Computed properties of CaMgNbN3 (C2)

This crystal was derived from Ca2NbN3 (C2/c; itself a constructed crystal) by replacing 50% of the Ca by Mg in an ordered pattern.

Method
Structure relaxed by r2SCAN in the program VASP. Also run on that structure: the hybrid HSE06 (VASP). Relaxed separately: PBEsol (VASP) and the machine-learned potential SevenNet-0.

Computing times, on virtual CPUs of a shared Intel Xeon server
Method | k-points | One run
r2SCAN (VASP) | 4×4×5 | 5.7 min on 1 CPU
PBEsol (VASP) | 4×4×5 | 2.8 min on 1 CPU
TPSS (VASP) | 4×4×5 | 3.9 min on 2 CPUs
MS1 (VASP) | 4×4×5 | 4 min on 2 CPUs
DD-r2SCANH (VASP) | 3×3×3 | 3.8 min on 16 CPUs
HSE06 (VASP) | 3×3×3 | 4.7 min on 16 CPUs
SevenNet-0 | n/a | under 1 s on 1 CPU
One run is the wall time to compute the 12-atom cell from scratch, at fixed geometry with those k-points, plus any analysis of its bands, orbitals and charges, which differs between methods. One run of DD-r2SCANH (VASP) leaves out the run for its permittivity. Semilocal runs correct the energies, forces and stresses of HSE06 (VASP) for a coarse k-mesh, and a single run's time leaves them out.

The HSE06 k-mesh is coarse, which can put its gap about 0.05 eV off.

Structure
The crystal is monoclinic (C2). Its primitive cell in extended XYZ format, in Å:
12
Lattice="5.0066 -3.2328 -0.0412 5.0066 3.2328 -0.0412 -2.6682 0 5.215" pbc="T T T"
N 3.006 -2.447 3.87
N 4.34 2.482 1.263
N 4.983 -0.434 2.938
N 2.405 0.405 2.245
N 1.028 -0.434 4.802
N 6.274 0.405 0.28
Mg 0.089 0.542 3.041
Mg 5.922 0.542 4.699
Ca 7.219 -0.527 2.14
Ca 1.461 -0.527 0.385
Nb 3.006 -0.545 3.87
Nb 4.34 0.538 1.263

Ca has 5 N at 2.28 to 2.38 Å; Mg has 5 N at 2.22 to 2.45 Å; Nb has 5 N at 1.90 to 2.19 Å.

Properties
Property | r2SCAN | HSE06 | PBEsol | SevenNet-0
Band gap (eV) | 1.56 | 2.20 | 1.16 | n/a
Formation energy (eV/atom) | −1.291 | n/a | −1.180 | −1.041
Volume per atom (Å³) | 14.01 | n/a | 13.79 | 14.31
Harmonic-mean electron mass (m_e) | 0.609 | 0.583 | 0.559 | n/a
Harmonic-mean hole mass (m_e) | 0.62 | 0.59 | 0.59 | n/a
Mean electronic permittivity | n/a | n/a | 6.87 | n/a

In r2SCAN the gap is indirect; the valence edge is mainly N p.

Stability
At 0 K, r2SCAN finds a vibration that is very soft or unstable.